Relaxed structures from a DFT study of these cases:
- the reaction O-H* + MoCl5 → O-MoCl4* + HCl at a full inhibitor layer of bis(dimethylamino)dimethylsilane (bound by SiMe2(NMe2)2 + H* → SiC4H12N* + C2H7N; 2.1 per nm²), less one molecule per cell, on amorphous SiO2 with 4.1 OH per nm²
- MoCl5 adsorbed on a full inhibitor layer of bis(dimethylamino)dimethylsilane (bound by SiMe2(NMe2)2 + H* → SiC4H12N* + C2H7N; 2.1 per nm²), less one molecule per cell, on amorphous SiO2 with 4.1 OH per nm²
- the reaction O-[C4H12NSi]* + MoCl5 → O-MoCl4* + [C4H12NSi]Cl at a full inhibitor layer of bis(dimethylamino)dimethylsilane (bound by SiMe2(NMe2)2 + H* → SiC4H12N* + C2H7N; 2.1 per nm²), less one molecule per cell, on amorphous SiO2 with 4.1 OH per nm²
- the reaction O-[C4H12NSi]* + MoCl5 → O-MoCl4* + [C4H12NSi]Cl at a full inhibitor layer of bis(dimethylamino)dimethylsilane (bound by SiMe2(NMe2)2 + H* → SiC4H12N* + C2H7N; 2.1 per nm²) on amorphous SiO2 with 4.1 OH per nm²
- the reaction O-H* + MoCl5 → O-MoCl4* + HCl at a full inhibitor layer of bis(dimethylamino)dimethylsilane (bound by SiMe2(NMe2)2 + H* → SiC4H12N* + C2H7N; 2.1 per nm²) on amorphous SiO2 with 4.1 OH per nm²
- MoCl5 adsorbed on a full inhibitor layer of bis(dimethylamino)dimethylsilane (bound by SiMe2(NMe2)2 + H* → SiC4H12N* + C2H7N; 2.1 per nm²) on amorphous SiO2 with 4.1 OH per nm²

They can include metastable forms and reference structures, such as a clean host or a free molecule. Learned potentials proposed many of the starting structures, and made any amorphous part.

A slab (C12Cl5H45MoN3O60Si32, net moment 1 μB), relaxed in r2SCAN+rVV10 with the first 34 atoms held:
158
Lattice="12.0481 0 0 -0.1842 12.0409 0 0 0 30" pbc="T T F"
H 6.495 8.504 6
H 1.397 2.37 6.221
H 5.891 4.253 6.189
H 11.44 11.547 6.236
O 0.269 11.591 6.618
O 0.771 2.226 6.933
O 8.161 3.645 7.092
H 10.633 4.226 7.212
Si 6.606 3.958 7.436
Si 6.571 8.685 7.449
Si 0.771 0.764 7.654
O 7.192 10.182 7.744
H 2.94 4.14 7.884
Si 9.444 3.98 8.027
O 5.941 2.668 8.148
O 7.549 7.546 8.092
O 5.076 8.57 8.086
O 2.237 0.405 8.21
O 6.488 5.182 8.481
O 9.145 0.083 8.704
O 11.695 0.874 8.784
O 9.067 5.368 8.81
O 3.884 10.753 8.875
O 9.703 2.679 8.951
Si 7.654 6.183 8.968
Si 7.948 10.878 9.001
Si 3.326 0.06 9.346
Si 10.2 1.178 9.301
Si 4.285 9.267 9.312
O 8.806 9.659 9.647
O 2.968 8.441 9.835
O 6.863 11.426 10.101
O 5.329 9.28 10.562
O 2.308 11.819 10.685
Si 3.008 4.294 9.334
O 3.004 5.891 9.473
O 4.472 1.163 9.661
Si 5.365 2.516 9.667
O 4.379 3.744 9.989
O 1.798 3.599 10.165
O 7.301 6.467 10.514
Si 2.849 7.024 10.581
O 6.537 2.63 10.797
O 10.356 1.103 10.903
Si 9.19 9.47 11.213
O 1.416 6.797 11.307
O 10.68 10.001 11.446
O 11.738 3.266 11.593
O 4.138 7.038 11.582
Si 1.304 3.314 11.686
O 9.008 7.961 11.738
Si 7.102 11.493 11.707
O 9.049 3.164 11.812
Si 4.981 8.4 11.917
O 7.978 0.858 12.01
Si 10.461 2.344 11.953
Si 7.609 2.427 12.001
Si 7.67 7.067 11.96
Si 2.007 0.296 12.132
O 8.158 10.344 12.107
O 1.985 1.929 12.228
O 0.311 11.842 12.319
O 6.411 7.95 12.525
O 1.711 4.575 12.659
Si 11.446 10.593 12.736
O 5.863 11.36 12.742
Si 1.171 6.115 12.765
O 4.002 9.259 12.868
O 7.982 5.907 13.017
O 0.342 9.369 13.212
O 11.704 6.124 13.35
O 2.736 11.612 13.261
O 10.755 1.769 13.427
O 7.056 2.719 13.498
H 4.775 5.977 13.7
O 1.931 7.163 13.768
O 10.369 11.171 13.816
Si 3.365 10.282 13.954
H 5.145 4.298 14.079
Si 1.146 8.503 14.318
H 7.879 10.197 14.324
Si 5.937 11.309 14.398
Si 10.283 0.623 14.457
C 4.751 5.23 14.494
Si 8.519 5.744 14.54
O 8.717 0.905 14.733
O 9.238 4.312 14.725
H 3.7 5.071 14.745
O 9.669 6.873 14.823
Si 7.389 1.832 14.851
Si 11.25 6.564 14.871
O 2.291 9.486 14.88
O 7.111 10.318 14.893
O 4.54 10.727 14.949
O 6.184 0.764 14.997
O 0.004 7.93 15.315
H 8.828 3.766 15.424
O 7.326 5.976 15.584
O 11.1 0.708 15.836
O 11.639 5.432 15.938
H 1.639 0.831 16.028
Si 5.736 5.786 15.956
H 5.498 8.207 15.961
O 7.542 2.781 16.136
H 10.298 9.537 16.176
H 4.196 3.303 16.27
H 2.374 6.174 16.41
H 6.816 3.449 16.462
H 2.66 11.651 16.478
H 1.691 3.254 16.599
C 5.223 7.417 16.667
H 8.957 10.552 16.724
C 1.943 0.134 16.809
H 0.028 2.783 16.898
H 4.155 7.496 16.864
C 9.977 10.23 16.954
N 5.76 4.445 17.106
N 0.701 11.216 17.072
Si 11.092 11.707 17.117
C 0.856 3.374 17.294
C 4.585 3.579 17.251
Si 0.413 5.159 17.338
C 1.849 6.323 17.359
H 1.542 7.368 17.396
H 10.034 6.816 17.508
H 9.642 4.674 17.55
H 5.756 7.626 17.598
H 1.995 9.643 17.569
H 2.217 0.715 17.704
H 4.875 2.658 17.767
H 3.788 4.052 17.835
H 9.926 9.684 17.899
C 1.13 10.174 17.984
H 0.328 9.451 18.137
H 2.541 6.135 18.177
H 11.451 7.586 18.244
H 1.166 2.975 18.259
H 7.19 5.435 18.297
C 6.347 4.753 18.417
C 10.668 6.849 18.398
C 10.131 4.536 18.52
H 9.812 1.012 18.583
H 10.486 3.513 18.594
C 10.823 0.599 18.657
N 11.26 5.503 18.654
H 11.512 1.419 18.856
H 6.713 3.835 18.886
H 1.424 10.565 18.97
H 5.615 5.214 19.09
H 10.059 7.152 19.249
H 9.407 4.717 19.314
H 10.661 11.979 19.527
Cl 2.245 4.573 20.272
Cl 0.89 7.527 20.398
Cl 11.477 3.27 20.967
Mo 0.159 5.433 20.959
Cl 10.098 6.153 21.604
Cl 0.879 5.528 23.097

A slab (C12Cl5H45MoN3O60Si32, net moment 1 μB), relaxed in r2SCAN+rVV10 with the first 34 atoms held:
158
Lattice="12.0481 0 0 -0.1842 12.0409 0 0 0 30" pbc="T T F"
H 6.495 8.504 6
H 1.397 2.37 6.221
H 5.891 4.253 6.189
H 11.44 11.547 6.236
O 0.269 11.591 6.618
O 0.771 2.226 6.933
O 8.161 3.645 7.092
H 10.633 4.226 7.212
Si 6.606 3.958 7.436
Si 6.571 8.685 7.449
Si 0.771 0.764 7.654
O 7.192 10.182 7.744
H 2.94 4.14 7.884
Si 9.444 3.98 8.027
O 5.941 2.668 8.148
O 7.549 7.546 8.092
O 5.076 8.57 8.086
O 2.237 0.405 8.21
O 6.488 5.182 8.481
O 9.145 0.083 8.704
O 11.695 0.874 8.784
O 9.067 5.368 8.81
O 3.884 10.753 8.875
O 9.703 2.679 8.951
Si 7.654 6.183 8.968
Si 7.948 10.878 9.001
Si 3.326 0.06 9.346
Si 10.2 1.178 9.301
Si 4.285 9.267 9.312
O 8.806 9.659 9.647
O 2.968 8.441 9.835
O 6.863 11.426 10.101
O 5.329 9.28 10.562
O 2.308 11.819 10.685
Si 3.01 4.295 9.334
O 3.013 5.892 9.472
O 4.473 1.162 9.662
Si 5.366 2.515 9.667
O 4.379 3.742 9.991
O 1.797 3.605 10.165
O 7.302 6.467 10.514
Si 2.852 7.024 10.58
O 6.539 2.63 10.796
O 10.357 1.101 10.902
Si 9.188 9.471 11.213
O 1.417 6.792 11.302
O 10.677 10.008 11.442
O 11.74 3.263 11.596
O 4.136 7.042 11.585
Si 1.306 3.315 11.685
O 9.009 7.962 11.738
Si 7.1 11.493 11.708
O 9.053 3.161 11.811
Si 4.981 8.404 11.92
O 7.98 0.856 12.008
Si 10.464 2.34 11.954
Si 7.613 2.425 11.999
Si 7.672 7.067 11.96
Si 2.008 0.3 12.13
O 8.155 10.342 12.11
O 1.99 1.931 12.224
O 0.312 11.846 12.315
O 6.412 7.951 12.525
O 1.712 4.574 12.661
Si 11.452 10.592 12.728
O 5.863 11.361 12.746
Si 1.175 6.113 12.761
O 4.005 9.263 12.877
O 7.986 5.907 13.016
O 0.355 9.365 13.185
O 11.71 6.131 13.35
O 2.734 11.618 13.263
O 10.758 1.759 13.426
O 7.063 2.716 13.497
H 4.862 5.936 13.629
O 1.944 7.163 13.758
O 10.389 11.163 13.826
H 5.181 4.256 14.042
Si 3.365 10.289 13.958
Si 1.154 8.5 14.296
H 7.853 10.171 14.301
C 4.791 5.2 14.43
Si 5.934 11.312 14.404
Si 10.288 0.616 14.461
Si 8.53 5.739 14.537
H 3.729 5.067 14.643
O 8.719 0.892 14.731
O 9.261 4.309 14.706
Si 7.397 1.83 14.849
O 9.67 6.878 14.822
Si 11.252 6.575 14.871
O 2.276 9.502 14.878
O 7.108 10.317 14.894
O 6.189 0.766 15.002
O 4.533 10.74 14.957
O 0.012 7.944 15.299
H 8.877 3.772 15.424
O 7.337 5.948 15.585
O 11.098 0.715 15.843
O 11.644 5.456 15.944
Si 5.736 5.759 15.919
H 5.62 8.184 15.967
O 7.556 2.779 16.133
H 1.279 11.949 16.121
H 4.215 3.261 16.169
H 6.823 3.449 16.447
H 2.472 5.943 16.36
H 10.757 9.687 16.387
C 5.209 7.396 16.606
H 4.128 7.524 16.647
H 9.119 10.321 16.601
H 1.523 3.08 16.669
H 11.85 2.832 16.873
C 10.122 10.29 17.038
N 5.738 4.414 17.065
C 4.587 3.509 17.163
C 1.52 11.927 17.185
C 0.674 3.315 17.317
Si 0.426 5.14 17.332
C 1.953 6.183 17.293
H 1.726 7.25 17.271
Si 10.779 12.005 17.319
H 2.393 0.717 17.391
H 2.058 10.994 17.4
H 4.903 2.578 17.645
H 9.589 5.119 17.616
H 10.332 7.152 17.58
H 5.606 7.56 17.61
H 8.938 1.243 17.831
H 3.773 3.933 17.758
N 0.506 0.007 17.982
H 10.041 9.774 17.999
H 2.626 5.99 18.126
H 0.87 2.883 18.296
H 7.115 5.418 18.306
C 9.791 0.89 18.419
C 6.29 4.71 18.394
H 11.831 7.7 18.353
H 10.304 3.79 18.544
C 10.099 4.855 18.548
C 10.961 7.062 18.471
N 11.362 5.638 18.669
H 6.674 3.793 18.85
H 10.261 1.753 18.889
H 5.531 5.133 19.062
H 9.401 0.252 19.215
H 10.389 7.4 19.334
C 0.761 0.094 19.402
H 9.447 5.087 19.39
H 1.316 1.012 19.651
H 1.175 11.285 19.75
H 11.878 0.108 19.968
Cl 2.31 4.317 20.168
Cl 1.25 7.383 20.458
Cl 11.411 3.273 20.835
Mo 0.323 5.348 20.942
Cl 10.376 6.269 21.692
Cl 1.091 5.224 23.063

A slab (C12H45N3O60Si32), relaxed in r2SCAN+rVV10 with the first 34 atoms held:
152
Lattice="12.0481 0 0 -0.1842 12.0409 0 0 0 27.5" pbc="T T F"
H 6.495 8.504 6
H 1.397 2.37 6.221
H 5.891 4.253 6.189
H 11.44 11.547 6.235
O 0.269 11.591 6.618
O 0.771 2.226 6.933
O 8.161 3.645 7.092
H 10.633 4.226 7.212
Si 6.606 3.958 7.436
Si 6.571 8.685 7.449
Si 0.771 0.764 7.654
O 7.192 10.182 7.743
H 2.94 4.14 7.884
Si 9.444 3.98 8.027
O 5.941 2.668 8.148
O 7.549 7.546 8.092
O 5.076 8.57 8.086
O 2.237 0.405 8.21
O 6.488 5.182 8.481
O 9.145 0.083 8.704
O 11.695 0.874 8.784
O 9.067 5.368 8.81
O 3.884 10.753 8.875
O 9.703 2.679 8.951
Si 7.654 6.183 8.968
Si 7.948 10.878 9
Si 3.326 0.06 9.347
Si 10.2 1.178 9.301
Si 4.285 9.267 9.312
O 8.806 9.659 9.647
O 2.968 8.441 9.835
O 6.863 11.426 10.101
O 5.329 9.28 10.562
O 2.308 11.819 10.685
Si 3.008 4.301 9.334
O 3.018 5.896 9.473
O 4.471 1.163 9.659
Si 5.361 2.515 9.665
O 4.375 3.743 9.988
O 1.794 3.622 10.169
O 7.311 6.46 10.519
Si 2.857 7.027 10.583
O 6.525 2.628 10.8
O 10.345 1.09 10.902
Si 9.186 9.469 11.216
O 1.416 6.813 11.294
O 10.675 10 11.458
O 11.717 3.269 11.558
O 4.134 7.039 11.597
Si 1.281 3.326 11.68
Si 7.098 11.495 11.706
O 9.038 3.164 11.767
O 9.004 7.961 11.753
Si 10.446 2.349 11.931
Si 4.976 8.406 11.92
O 7.959 0.864 12.029
Si 7.601 2.435 11.999
Si 7.663 7.067 11.966
Si 1.998 0.305 12.128
O 8.161 10.353 12.108
O 1.965 1.94 12.219
O 0.302 11.849 12.308
O 6.415 7.969 12.511
O 1.637 4.593 12.668
Si 1.126 6.144 12.744
Si 11.44 10.605 12.742
O 5.854 11.349 12.729
O 3.987 9.275 12.855
O 7.942 5.91 13.04
O 0.33 9.384 13.231
O 11.632 6.235 13.266
O 2.717 11.62 13.266
O 10.753 1.793 13.412
O 7.086 2.764 13.501
O 1.888 7.159 13.779
O 10.373 11.192 13.83
Si 3.358 10.289 13.951
Si 1.128 8.511 14.333
H 7.906 10.262 14.342
Si 5.937 11.32 14.385
Si 10.294 0.652 14.456
O 9.35 4.202 14.476
Si 8.547 5.617 14.51
H 4.752 6.819 14.577
O 8.733 0.92 14.749
Si 7.407 1.863 14.846
Si 11.225 6.588 14.823
O 9.621 6.794 14.901
O 2.289 9.482 14.881
O 7.109 10.319 14.88
O 4.539 10.742 14.938
O 6.215 0.774 14.965
H 10.159 4.154 15.001
H 5.825 8.13 15.086
O -0.034 7.936 15.324
C 5.182 7.326 15.445
O 7.366 5.51 15.597
O 11.675 5.344 15.739
O 11.142 0.778 15.816
H 1.91 3.479 16.02
H 4.364 7.783 16.007
H 1.79 0.712 16.06
H 7.483 3.714 16.057
H 4.631 4.212 16.06
O 7.418 2.755 16.179
H 10.132 9.69 16.36
H 0.467 2.618 16.539
Si 6.093 6.119 16.511
H 2.68 11.445 16.572
C 1.197 3.37 16.843
H 2.347 6.397 16.784
H 7.37 8.554 16.832
H 8.883 10.843 16.848
C 1.806 12.036 16.856
C 5.034 4.666 16.969
C 9.876 10.456 17.095
N 0.663 11.159 17.052
Si 11.125 11.828 17.14
Si 0.387 4.992 17.188
H 10.165 3.409 17.358
H 5.571 3.882 17.502
H 4.19 4.988 17.582
C 1.621 6.314 17.598
H 1.837 9.503 17.555
H 1.74 2.991 17.71
H 9.233 4.888 17.661
H 1.154 7.29 17.725
H 2.261 0.557 17.764
C 7.513 8.068 17.799
N 6.69 6.879 17.918
H 8.582 7.834 17.899
H 0.139 9.378 18.034
C 0.984 10.064 17.95
C 9.992 4.209 18.082
H 9.793 9.972 18.071
N 11.227 4.903 18.403
H 2.173 6.076 18.511
C 11.022 0.841 18.648
H 7.258 8.798 18.577
H 9.985 1.184 18.691
H 11.666 1.721 18.682
H 9.562 3.746 18.977
H 1.255 10.404 18.963
H 10.349 6.724 19.075
C 6.802 6.251 19.217
H 6.184 5.354 19.268
C 11.036 5.929 19.408
H 7.837 5.964 19.45
H 11.212 0.255 19.552
H -0.063 6.392 19.677
H 6.467 6.937 20.005
H 10.608 5.492 20.318

A slab (C12Cl5H45MoN3O60Si32, net moment 1 μB), relaxed in r2SCAN+rVV10 with the first 34 atoms held:
158
Lattice="12.0481 0 0 -0.1842 12.0409 0 0 0 30" pbc="T T F"
H 6.495 8.504 6
H 1.397 2.37 6.221
H 5.891 4.253 6.189
H 11.44 11.547 6.235
O 0.269 11.591 6.618
O 0.771 2.226 6.933
O 8.161 3.645 7.092
H 10.633 4.226 7.212
Si 6.606 3.958 7.436
Si 6.571 8.685 7.449
Si 0.771 0.764 7.654
O 7.192 10.182 7.744
H 2.94 4.14 7.884
Si 9.444 3.98 8.027
O 5.941 2.668 8.148
O 7.549 7.546 8.092
O 5.076 8.57 8.086
O 2.237 0.405 8.21
O 6.488 5.182 8.481
O 9.145 0.083 8.704
O 11.695 0.874 8.784
O 9.067 5.368 8.81
O 3.884 10.753 8.875
O 9.703 2.679 8.951
Si 7.654 6.183 8.968
Si 7.948 10.878 9.001
Si 3.326 0.06 9.346
Si 10.2 1.178 9.301
Si 4.285 9.267 9.312
O 8.806 9.659 9.647
O 2.968 8.441 9.835
O 6.863 11.426 10.101
O 5.329 9.28 10.562
O 2.308 11.819 10.685
Si 3.006 4.302 9.332
O 3.004 5.897 9.482
O 4.475 1.164 9.663
Si 5.366 2.518 9.673
O 4.374 3.745 9.988
O 1.786 3.613 10.15
O 7.33 6.445 10.531
Si 2.834 7.029 10.591
O 6.525 2.642 10.824
O 10.332 1.098 10.906
Si 9.189 9.477 11.214
O 1.392 6.793 11.306
O 10.67 10.033 11.431
O 11.728 3.263 11.575
O 4.116 7.041 11.603
Si 1.295 3.325 11.67
Si 7.093 11.487 11.703
O 9.047 3.163 11.827
O 9.006 7.972 11.752
Si 4.96 8.41 11.916
Si 10.459 2.339 11.953
Si 7.601 2.437 12.03
Si 7.666 7.076 11.976
Si 2 0.321 12.118
O 7.934 0.861 12.051
O 8.168 10.36 12.109
O 1.987 1.95 12.207
O 0.299 11.88 12.295
O 6.402 7.968 12.505
O 1.697 4.577 12.652
Si 11.454 10.618 12.712
O 5.839 11.303 12.704
Si 1.148 6.11 12.768
O 3.948 9.306 12.802
O 7.974 5.962 13.097
O 0.367 9.384 13.123
O 2.726 11.655 13.253
O 10.762 1.784 13.433
O 11.691 6.09 13.395
O 7.116 2.75 13.554
O 1.912 7.17 13.752
O 10.409 11.18 13.836
Si 3.338 10.309 13.919
Si 1.139 8.529 14.259
H 7.893 10.205 14.304
H 4.392 7.158 14.414
Si 5.925 11.259 14.357
Si 10.338 0.633 14.489
Si 8.41 5.914 14.663
O 8.768 0.913 14.76
Si 7.398 1.765 14.846
O 2.256 9.523 14.838
O 7.098 10.264 14.845
O 6.185 0.724 14.902
Si 11.266 6.595 14.908
O 9.68 6.894 14.891
H 5.504 8.451 14.939
O 4.518 10.728 14.919
O 8.946 4.426 15.085
O -0.024 8.003 15.246
C 4.82 7.676 15.274
H 1.581 1.526 15.542
H 8.206 3.903 15.477
O 7.198 6.292 15.617
H 3.118 0.653 15.694
O 11.198 0.753 15.831
H 4.004 8.149 15.82
H 3.864 5.017 15.88
O 11.708 5.547 16.041
H 5.342 4.084 16.119
C 2.209 0.95 16.224
O 7.349 2.696 16.183
H 10.781 9.756 16.162
Si 5.739 6.5 16.337
H 9.734 3.886 16.416
C 4.764 4.93 16.495
H 2.346 6.943 16.696
N 1.314 11.819 16.71
H 2.524 1.607 17.048
H 2.094 3.939 16.969
H 7.686 8.375 17.031
C 10.857 10.242 17.132
H 3.055 10.712 17.114
Si 11.669 11.907 17.067
Cl 9.953 3.122 17.499
H 4.467 4.677 17.512
Si 0.423 5.603 17.53
C 1.648 7.006 17.536
H 1.165 7.982 17.501
H 9.848 10.381 17.53
H 0.679 3.148 17.644
C 2.145 11.046 17.62
Cl 7.85 0.088 17.673
C 1.333 4.011 17.748
H 10.41 7.428 17.663
H 11.384 9.565 17.808
N 6.095 7.28 17.858
C 7.029 8.387 17.9
H 6.505 9.352 17.918
H 1.613 10.161 17.973
Mo 7.428 2.37 18.11
Cl 5.257 1.908 18.533
H 9.254 6.373 18.491
H 2.23 6.952 18.46
H 2.453 11.636 18.498
C 10.246 6.838 18.566
C 11.589 0.632 18.741
H 1.849 3.947 18.709
Cl 7.156 4.615 18.681
N 11.275 5.834 18.733
H 7.641 8.33 18.807
H -0.012 1.616 18.876
H 10.531 0.686 19.001
H 4.588 6.336 18.963
C 5.241 7.205 19.017
H 4.623 8.11 19.112
H 10.226 7.537 19.415
H -0.169 12.003 19.466
C 11.119 5.054 19.94
H 5.846 7.12 19.927
H 11.849 4.246 19.978
H 10.117 4.605 19.991
Cl 8.447 2.051 20.141
H 11.249 5.676 20.835

A slab (C12Cl4H44MoN3O60Si32, net moment 1 μB), relaxed in r2SCAN+rVV10 with the first 34 atoms held:
156
Lattice="12.0481 0 0 -0.1842 12.0409 0 0 0 30" pbc="T T F"
H 6.495 8.504 6
H 1.397 2.37 6.221
H 5.891 4.253 6.189
H 11.44 11.547 6.235
O 0.269 11.591 6.618
O 0.771 2.226 6.933
O 8.161 3.645 7.092
H 10.633 4.226 7.212
Si 6.606 3.958 7.436
Si 6.571 8.685 7.449
Si 0.771 0.764 7.654
O 7.192 10.182 7.744
H 2.94 4.14 7.884
Si 9.444 3.98 8.027
O 5.941 2.668 8.148
O 7.549 7.546 8.092
O 5.076 8.57 8.086
O 2.237 0.405 8.21
O 6.488 5.182 8.481
O 9.145 0.083 8.704
O 11.695 0.874 8.784
O 9.067 5.368 8.81
O 3.884 10.753 8.875
O 9.703 2.679 8.951
Si 7.654 6.183 8.968
Si 7.948 10.878 9.001
Si 3.326 0.06 9.346
Si 10.2 1.178 9.301
Si 4.285 9.267 9.312
O 8.806 9.659 9.647
O 2.968 8.441 9.835
O 6.863 11.426 10.101
O 5.329 9.28 10.562
O 2.308 11.819 10.685
Si 3 4.299 9.333
O 2.995 5.894 9.474
O 4.472 1.165 9.66
Si 5.36 2.52 9.67
O 4.371 3.747 9.986
O 1.788 3.607 10.161
O 7.315 6.454 10.52
Si 2.846 7.027 10.585
O 6.511 2.64 10.827
O 10.313 1.085 10.907
Si 9.186 9.468 11.216
O 1.405 6.811 11.3
O 10.673 9.999 11.462
O 11.71 3.252 11.555
O 4.133 7.028 11.588
Si 1.276 3.316 11.674
Si 7.085 11.488 11.702
O 9.027 3.159 11.793
O 8.996 7.964 11.758
Si 10.436 2.34 11.939
Si 4.969 8.402 11.913
Si 7.581 2.455 12.038
Si 7.663 7.056 11.971
Si 1.988 0.298 12.127
O 7.889 0.87 12.103
O 8.173 10.37 12.103
O 1.957 1.933 12.218
O 0.291 11.845 12.314
O 6.409 7.958 12.508
O 1.642 4.582 12.656
Si 1.12 6.129 12.749
O 5.818 11.259 12.671
O 3.946 9.271 12.811
Si 11.42 10.608 12.756
O 7.958 5.89 13.036
O 11.634 6.178 13.296
O 0.293 9.38 13.258
O 2.705 11.616 13.264
O 10.733 1.797 13.424
O 7.109 2.83 13.557
O 1.875 7.151 13.778
O 10.341 11.208 13.829
Si 3.341 10.274 13.929
H 7.885 10.224 14.232
Si 1.109 8.499 14.342
Si 5.922 11.283 14.324
H 4.552 7.17 14.371
Si 10.299 0.661 14.486
Si 8.467 5.676 14.564
O 9.167 4.212 14.711
O 6.167 0.782 14.771
O 8.751 0.989 14.838
Si 7.378 1.838 14.837
Si 11.212 6.558 14.844
O 7.138 10.348 14.83
O 9.615 6.804 14.889
O 2.285 9.465 14.862
O 4.537 10.716 14.906
H 5.707 8.382 14.998
H 9.934 4.184 15.299
C 5.008 7.594 15.268
O -0.036 7.904 15.334
O 7.248 5.846 15.579
O 11.183 0.756 15.819
H 3.765 5.052 15.753
O 11.604 5.333 15.812
H 1.871 0.688 15.868
H 5.12 3.942 15.92
H 4.203 8.04 15.859
H 1.923 3.469 16.132
O 7.219 2.586 16.3
Si 5.819 6.269 16.251
C 4.653 4.829 16.351
H 10.181 9.713 16.37
H 2.819 11.493 16.445
H 0.502 2.598 16.709
H 2.274 6.544 16.748
C 1.903 12.037 16.683
N 0.801 11.101 16.871
C 1.221 3.377 16.965
H 9.003 10.857 17.037
H 8.017 7.799 17.064
Si 11.284 11.794 17.117
Si 0.368 4.991 17.225
C 10.008 10.445 17.164
H 4.331 4.568 17.357
H 2.038 9.511 17.457
H 2.303 0.587 17.587
C 1.586 6.356 17.575
H 10.023 6.423 17.588
Cl 6.518 11.878 17.661
H 1.797 3.049 17.832
N 6.239 6.961 17.806
H 1.074 7.29 17.805
H 6.924 8.958 17.847
C 1.172 10.069 17.828
C 7.313 7.93 17.886
H 0.348 9.366 17.965
Mo 6.811 2.139 18.05
H 10.016 9.917 18.121
N 11.196 4.89 18.433
H 2.183 6.08 18.449
H 10.919 1.741 18.514
C 11.482 0.818 18.646
Cl 4.626 2.043 18.646
C 10.255 5.991 18.563
Cl 6.875 4.323 18.83
H 4.514 6.318 18.801
C 5.252 7.116 18.848
H 7.853 7.817 18.833
H 4.735 8.085 18.767
H 1.444 10.481 18.814
H 0.461 1.089 18.904
H 9.314 5.633 18.992
H 10.638 6.796 19.211
H 11.055 0.29 19.501
Cl 8.405 1.676 19.592
H 0.182 3.493 19.618
C 11.495 4.29 19.724
H 5.733 7.078 19.831
H 10.589 3.851 20.156
H 11.886 5.027 20.442

A slab (C12Cl5H45MoN3O60Si32, net moment 1 μB), relaxed in r2SCAN+rVV10 with the first 34 atoms held:
158
Lattice="12.0481 0 0 -0.1842 12.0409 0 0 0 30" pbc="T T F"
H 6.495 8.504 6
H 1.397 2.37 6.221
H 5.891 4.253 6.189
H 11.44 11.547 6.235
O 0.269 11.591 6.618
O 0.771 2.226 6.933
O 8.161 3.645 7.092
H 10.633 4.226 7.212
Si 6.606 3.958 7.436
Si 6.571 8.685 7.449
Si 0.771 0.764 7.654
O 7.192 10.182 7.744
H 2.94 4.14 7.884
Si 9.444 3.98 8.027
O 5.941 2.668 8.148
O 7.549 7.546 8.092
O 5.076 8.57 8.086
O 2.237 0.405 8.21
O 6.488 5.182 8.481
O 9.145 0.083 8.704
O 11.695 0.874 8.784
O 9.067 5.368 8.81
O 3.884 10.753 8.875
O 9.703 2.679 8.951
Si 7.654 6.183 8.968
Si 7.948 10.878 9.001
Si 3.326 0.06 9.346
Si 10.2 1.178 9.301
Si 4.285 9.267 9.312
O 8.806 9.659 9.647
O 2.968 8.441 9.835
O 6.863 11.426 10.101
O 5.329 9.28 10.562
O 2.308 11.819 10.685
Si 3.004 4.304 9.337
O 2.986 5.898 9.488
O 4.465 1.167 9.66
Si 5.355 2.517 9.655
O 4.376 3.749 9.988
O 1.796 3.612 10.173
O 7.337 6.447 10.531
Si 2.838 7.032 10.599
O 6.554 2.621 10.748
O 10.352 1.108 10.908
Si 9.198 9.479 11.213
O 1.408 6.8 11.344
O 10.685 10.033 11.445
O 11.757 3.268 11.621
O 4.132 7.042 11.593
Si 1.327 3.333 11.702
O 9.028 7.969 11.741
Si 7.108 11.49 11.706
O 9.057 3.177 11.756
Si 10.462 2.364 11.94
Si 4.992 8.399 11.921
Si 7.612 2.454 11.958
Si 7.7 7.063 11.98
Si 2.007 0.316 12.122
O 7.94 0.875 12.077
O 8.181 10.368 12.082
O 2.016 1.948 12.229
O 0.297 11.907 12.32
O 6.421 7.934 12.52
O 1.736 4.589 12.68
Si 11.428 10.654 12.732
O 5.838 11.3 12.688
Si 1.189 6.127 12.817
O 4.016 9.252 12.888
O 8.027 5.932 13.073
O 0.347 9.449 13.213
O 2.733 11.618 13.24
O 10.696 1.817 13.444
O 7.052 2.867 13.415
O 11.756 6.08 13.492
H 4.796 5.935 13.837
O 1.938 7.225 13.777
O 10.347 11.255 13.806
Si 3.383 10.304 13.943
Si 1.146 8.566 14.308
Si 5.936 11.366 14.334
Si 10.178 0.672 14.442
H 5.04 4.337 14.534
Si 8.556 5.722 14.595
O 9.26 4.252 14.656
O 7.198 10.471 14.742
O 6.143 0.861 14.784
Si 7.277 2.003 14.784
C 4.718 5.354 14.76
O 8.664 1.107 14.88
O 2.294 9.543 14.882
O 4.546 10.794 14.93
H 3.452 1.222 14.989
H 3.66 5.335 15.031
Si 11.302 6.611 14.989
O 9.709 6.824 14.951
O 0.002 8.032 15.312
H 5.869 8.441 15.3
H 0.979 1.794 15.372
H 3.692 2.897 15.474
H 9.689 4.01 15.489
H 7.613 10.429 15.614
O 7.382 5.916 15.66
O 10.855 0.688 15.937
C 3.613 1.874 15.855
O 7.003 2.955 16.043
H 1.431 3.38 16.005
Si 5.795 6.116 16.059
O 11.774 5.608 16.177
C 5.542 7.943 16.214
H 4.561 1.609 16.312
C 1.298 2.326 16.281
H 4.494 8.197 16.39
H 2.516 6.598 16.62
H 7.719 3.11 16.677
N 2.529 1.786 16.81
H 0.492 2.269 17.01
H 6.131 8.363 17.036
Cl 9.473 10.191 16.959
H 3.816 4.28 17.14
H 1.938 10.492 17.055
H 0.421 11.376 17.153
H 1.808 8.074 17.274
Mo 9.703 0.468 17.41
C 1.953 7.01 17.463
N 5.542 5.372 17.606
H 4.553 11.615 17.59
Cl 9.663 2.875 17.676
H 9.615 5.9 17.732
Si 0.357 6.069 17.655
C 1.341 11.149 17.692
Cl 7.491 0.382 17.874
C 4.58 4.344 17.912
H 5.054 3.355 17.995
Si 2.557 0.606 18.068
H 9.19 7.576 18.122
H 1.524 3.998 18.344
H 2.585 6.898 18.348
C 4.292 0.096 18.439
H 7.125 6.464 18.433
C 9.816 6.724 18.417
N 11.211 7.096 18.386
H 1.08 10.609 18.602
H 4.919 0.95 18.699
C 0.674 4.581 18.701
C 6.5 5.601 18.662
H 11.865 3.913 18.783
H 7.162 4.733 18.807
H 4.084 4.554 18.868
H 11.001 9.083 19.026
C 11.539 8.165 19.299
H 0.559 8.376 19.28
H 4.104 11.454 19.292
Cl 10.726 0.189 19.365
H 9.508 6.412 19.425
H 5.989 5.788 19.615
H 0.926 4.927 19.709
Cl 1.815 1.491 19.8
H 11.255 7.909 20.329
